Relaxed structures: P63/mmc Mo2GaC(0001) on Pbcn BiVO4(001)

8 cells of Mo2GaC(0001) on 1 of BiVO4(001), with [1-100] along [100]; the film is strained by −2.1% and −5.0% in the plane and +5.3% along its normal. The learned potential PET-MAD placed the film on the substrate, for up to three pairs of terminations. DFT then relaxed up to 6 Å on each side of the interface, with the rest of the substrate held and the rest of the film rigid, and the same atoms of each slab alone.

The interface (14 Bi, 16 C, 16 Ga, 32 Mo, 56 O and 14 V atoms), relaxed in r2SCAN+rVV10:
148
Lattice="5.0138 0 0 0 11.925 0 0 0 44.8" pbc="T T F"
O 0.518 3.656 6.631
O 1.986 9.62 6.632
O 4.021 5.944 6.951
O 3.493 11.914 6.955
V 4.989 4.732 7.717
V 2.53 10.696 7.717
Bi 4.909 1.335 7.927
Bi 2.612 7.294 7.925
O 1.387 5.548 8.532
O 1.118 11.508 8.536
O 4.153 3.76 8.885
O 3.367 9.725 8.885
O 1.723 2.328 9.416
O 0.782 8.289 9.415
O 3.84 0.531 9.656
O 3.684 6.488 9.652
Bi 2.537 4.543 10.399
Bi 4.986 10.506 10.395
V 2.498 1.334 10.524
V 0.007 7.296 10.523
O 1.264 0.426 11.347
O 1.243 6.39 11.346
O 3.213 2.396 11.605
O 4.304 8.357 11.602
O 0.726 3.663 12.011
O 1.78 9.624 12.012
O 3.735 5.558 12.224
O 3.786 11.52 12.224
Bi 0 1.413 13.1
V 0 4.702 13.1
Bi 2.507 7.375 13.1
V 2.507 10.665 13.1
O 1.279 5.558 13.976
O 1.228 11.52 13.976
O 4.276 3.655 14.2
O 3.244 9.617 14.2
O 1.769 2.308 14.628
O 0.737 8.27 14.628
O 3.786 0.405 14.852
O 3.735 6.367 14.852
V 2.507 1.26 15.728
Bi 2.507 4.55 15.728
V 0 7.223 15.728
Bi 0 10.512 15.728
O 1.228 0.405 16.605
O 1.279 6.367 16.605
O 3.244 2.308 16.829
O 4.276 8.27 16.829
O 0.737 3.655 17.256
O 1.769 9.617 17.256
O 3.735 5.558 17.48
O 3.786 11.52 17.48
Bi 0 1.413 18.357
V 0 4.702 18.357
Bi 2.507 7.375 18.357
V 2.507 10.665 18.357
O 1.233 5.584 19.213
O 1.268 11.54 19.222
O 4.238 3.665 19.465
O 3.273 9.638 19.482
O 0.783 8.244 19.818
O 1.629 2.223 20.041
O 3.681 6.351 20.106
O 3.816 0.412 20.18
V 4.991 7.214 20.903
Bi 4.989 10.348 20.942
Bi 2.59 4.44 20.976
V 2.564 1.259 21.073
O 1.101 6.239 21.893
O 4.285 8.314 21.914
O 3.351 2.429 21.956
O 1.585 0.276 22.24
O 1.688 9.618 22.643
O 3.792 5.288 22.731
O 3.942 11.068 22.833
O 1.063 3.902 23.012
V 0.34 5.356 23.355
V 2.366 10.936 23.35
Bi 4.866 2.069 24.227
Bi 2.527 7.419 24.268
O 0.067 5.593 25.2
O 2.492 10.451 25.164
O 2.521 4.222 25.324
O 0.069 11.633 25.35
Mo 3.373 2.795 26.544
Mo 3.366 5.686 26.501
Mo 0.819 7.176 26.532
Mo 0.92 4.199 26.568
Mo 3.353 8.749 26.563
Mo 0.874 10.228 26.582
Mo 3.422 11.715 26.578
Mo 0.879 1.176 26.671
C 2.611 1.254 27.837
C 0.052 2.737 27.83
C 0.036 5.678 27.843
C 2.537 7.206 27.758
C 0.053 8.705 27.791
C 2.565 4.26 27.894
C 2.569 10.228 27.858
C 0.05 11.634 27.938
Mo 1.761 2.73 29.141
Mo 1.737 5.74 29.111
Mo 4.238 7.223 29.099
Mo 1.747 8.674 29.1
Mo 4.267 1.253 29.159
Mo 4.253 4.212 29.154
Mo 4.258 10.158 29.163
Mo 1.784 11.687 29.162
Ga 0.934 1.242 31.281
Ga 3.441 2.733 31.281
Ga 0.934 4.223 31.281
Ga 3.441 5.714 31.281
Ga 0.934 7.205 31.281
Ga 3.441 8.695 31.281
Ga 0.934 10.186 31.281
Ga 3.441 11.676 31.281
Mo 4.265 1.242 33.441
Mo 1.758 2.733 33.441
Mo 4.265 4.224 33.441
Mo 1.758 5.714 33.441
Mo 4.265 7.205 33.441
Mo 1.758 8.696 33.441
Mo 4.265 10.186 33.441
Mo 1.758 11.677 33.441
C 2.568 1.247 34.714
C 0.061 2.737 34.714
C 2.568 4.228 34.714
C 0.061 5.719 34.714
C 2.568 7.209 34.714
C 0.061 8.7 34.714
C 2.568 10.191 34.714
C 0.061 11.681 34.714
Mo 0.879 1.249 35.962
Mo 3.386 2.74 35.962
Mo 0.879 4.231 35.962
Mo 3.386 5.721 35.962
Mo 0.879 7.212 35.962
Mo 3.386 8.703 35.962
Mo 0.879 10.193 35.962
Mo 3.386 11.684 35.962
Ga 4.234 1.252 38.103
Ga 1.727 2.743 38.103
Ga 4.234 4.233 38.103
Ga 1.727 5.724 38.103
Ga 4.234 7.215 38.103
Ga 1.727 8.705 38.103
Ga 4.234 10.196 38.103
Ga 1.727 11.686 38.103

The strained slab of P63/mmc Mo2GaC(0001) alone (16 C, 16 Ga and 32 Mo atoms), relaxed in r2SCAN+rVV10:
64
Lattice="5.0138 0 0 0 11.925 0 0 0 25.6" pbc="T T F"
Mo 0.86 1.239 7.116
Mo 3.367 2.729 7.117
Mo 0.86 4.221 7.116
Mo 3.367 5.711 7.116
Mo 0.861 7.201 7.116
Mo 3.367 8.692 7.116
Mo 0.86 10.183 7.117
Mo 3.367 11.673 7.116
C 2.555 1.238 8.302
C 0.049 2.73 8.303
C 2.555 4.221 8.303
C 0.048 5.711 8.303
C 2.554 7.201 8.303
C 0.049 8.691 8.303
C 2.557 10.183 8.303
C 0.048 11.674 8.303
Mo 4.235 1.239 9.58
Mo 1.728 2.73 9.58
Mo 4.235 4.22 9.58
Mo 1.728 5.711 9.58
Mo 4.235 7.201 9.58
Mo 1.728 8.692 9.58
Mo 4.236 10.183 9.58
Mo 1.728 11.673 9.58
Ga 0.914 1.238 11.725
Ga 3.421 2.729 11.725
Ga 0.914 4.22 11.725
Ga 3.421 5.71 11.725
Ga 0.914 7.201 11.725
Ga 3.421 8.691 11.725
Ga 0.914 10.182 11.725
Ga 3.421 11.673 11.725
Mo 4.244 1.239 13.884
Mo 1.737 2.729 13.884
Mo 4.244 4.22 13.884
Mo 1.737 5.711 13.884
Mo 4.244 7.201 13.884
Mo 1.737 8.692 13.884
Mo 4.244 10.182 13.884
Mo 1.737 11.673 13.884
C 2.548 1.243 15.157
C 0.041 2.734 15.157
C 2.548 4.224 15.157
C 0.041 5.715 15.157
C 2.548 7.205 15.157
C 0.041 8.696 15.157
C 2.548 10.187 15.157
C 0.041 11.677 15.157
Mo 0.859 1.246 16.405
Mo 3.366 2.736 16.405
Mo 0.859 4.227 16.405
Mo 3.366 5.718 16.405
Mo 0.859 7.208 16.405
Mo 3.366 8.699 16.405
Mo 0.859 10.189 16.405
Mo 3.366 11.68 16.405
Ga 4.214 1.248 18.546
Ga 1.707 2.739 18.546
Ga 4.214 4.23 18.546
Ga 1.707 5.72 18.546
Ga 4.214 7.211 18.546
Ga 1.707 8.701 18.546
Ga 4.214 10.192 18.546
Ga 1.707 11.683 18.546
